Relaxed surfaces of Ga3Ta14C10HgSn (P3m1)

Miller indices refer to the conventional cell with roughly a = 3.1 Å, c = 46.0 Å. A slab's termination, or an adsorbate's site, needn't be the most stable one. Unless it was free, the lattice is the bulk crystal's, which may come from another functional.

A (0001) slab (10 C, 3 Ga, 1 Hg, 1 Sn and 14 Ta atoms), relaxed in r2SCAN with the first 23 atoms held:
29
Lattice="3.1291 0 0 -1.5646 2.7099 0 0 0 58.041" pbc="T T F"
Ta 0 1.807 12.349
C 0 0 13.688
Ta 1.565 0.903 15.022
C 0 1.807 16.291
Ta 0 0 17.482
Ga 1.565 0.903 19.658
Ta 0 0 21.808
C 0 1.807 23.053
Ta 1.565 0.903 24.355
C 0 0 25.654
Ta 0 1.807 26.897
Ga 1.565 0.903 29.053
Ta 0 1.807 31.208
C 0 0 32.452
Ta 1.565 0.903 33.75
C 0 1.807 35.052
Ta 0 0 36.297
Ga 1.565 0.903 38.447
Ta 0 0 40.616
C 0 1.807 41.82
Ta 1.565 0.903 43.098
C 0 0 44.412
Ta 0 1.807 45.759
Sn 0 1.807 7.341
Ta 0 0 9.89
C 1.565 0.903 11.068
C 1.565 0.903 47.048
Ta 0 0 48.2
Hg 0 1.807 50.612

A (10-10) slab (40 C, 12 Ga, 4 Hg, 4 Sn and 56 Ta atoms), relaxed in r2SCAN with the first 73 atoms held:
116
Lattice="3.1291 0 0 0 46.0069 0 0 0 30.2562" pbc="T T F"
Ta 1.565 2.157 11.967
C 1.565 6 11.967
C 1.565 12.769 11.967
Ta 1.565 16.707 11.967
Ta 1.565 29.304 11.967
C 1.565 33.247 11.967
C 1.565 40.009 11.967
Ta 1.565 43.853 11.967
Ga 0 0.001 12.87
Ta 0 4.698 12.87
Ga 0 9.395 12.87
Ta 0 14.047 12.87
C 0 18.004 12.87
C 0 28.035 12.87
Ta 0 31.977 12.87
Ga 0 36.614 12.87
Ta 0 41.31 12.87
C 1.565 3.4 13.773
Ta 1.565 7.246 13.773
Ta 1.565 11.564 13.773
C 1.565 15.36 13.773
Ta 1.565 19.15 13.773
Ta 1.565 26.853 13.773
C 1.565 30.644 13.773
Ta 1.565 34.437 13.773
Ta 1.565 38.763 13.773
C 1.565 42.609 13.773
Ta 0 2.157 14.676
C 0 6 14.676
C 0 12.769 14.676
Ta 0 16.707 14.676
Hg 0 21.539 14.676
Sn 0 24.405 14.676
Ta 0 29.304 14.676
C 0 33.247 14.676
C 0 40.009 14.676
Ta 0 43.853 14.676
Ga 1.565 0.001 15.58
Ta 1.565 4.698 15.58
Ga 1.565 9.395 15.58
Ta 1.565 14.047 15.58
C 1.565 18.004 15.58
C 1.565 28.035 15.58
Ta 1.565 31.977 15.58
Ga 1.565 36.614 15.58
Ta 1.565 41.31 15.58
C 0 3.4 16.483
Ta 0 7.246 16.483
Ta 0 11.564 16.483
C 0 15.36 16.483
Ta 0 19.15 16.483
Ta 0 26.853 16.483
C 0 30.644 16.483
Ta 0 34.437 16.483
Ta 0 38.763 16.483
C 0 42.609 16.483
Ta 1.565 2.157 17.386
C 1.565 6 17.386
C 1.565 12.769 17.386
Ta 1.565 16.707 17.386
Hg 1.565 21.539 17.386
Sn 1.565 24.405 17.386
Ta 1.565 29.304 17.386
C 1.565 33.247 17.386
C 1.565 40.009 17.386
Ta 1.565 43.853 17.386
Ga 0 0.001 18.29
Ta 0 4.698 18.29
Ta 0 14.047 18.29
C 0 18.004 18.29
C 0 28.035 18.29
Ta 0 31.977 18.29
Ta 0 41.31 18.29
Ga 0 9.387 7.656
Ga 0 36.624 7.652
Ta 1.565 7.253 8.619
Ta 1.565 11.52 8.609
Ta 1.565 34.492 8.608
Ta 1.565 38.757 8.618
C 0 5.923 9.196
C 0 12.849 9.179
C 0 33.162 9.175
C 0 40.087 9.197
Ta 1.565 4.745 10.272
Ga 1.565 9.389 10.276
Ta 1.565 14.045 10.273
Ta 1.565 31.972 10.273
Ga 1.565 36.622 10.273
Ta 1.565 41.265 10.273
C 0 3.282 11.005
C 0 15.469 10.975
C 0 30.548 10.978
C 0 42.727 11.005
Ta 0 7.229 11.108
Ta 0 11.567 11.098
Ta 0 34.445 11.098
Ta 0 38.779 11.109
Ta 1.565 26.82 19.191
C 1.565 3.503 19.334
C 1.565 15.27 19.27
Ta 1.565 19.171 19.262
C 1.565 30.743 19.278
C 1.565 42.506 19.333
Ta 0 2.17 19.891
Ta 0 43.838 19.89
Ta 0 16.692 19.975
Ta 0 29.326 19.976
Hg 0 21.618 20.09
Sn 0 24.419 20.298
Ga 1.565 0.001 20.82
C 1.565 17.855 21.118
C 1.565 28.149 21.084
Ta 0 19.146 21.694
Ta 0 26.889 21.743
Hg 1.565 21.443 22.957
Sn 1.565 24.727 23.18
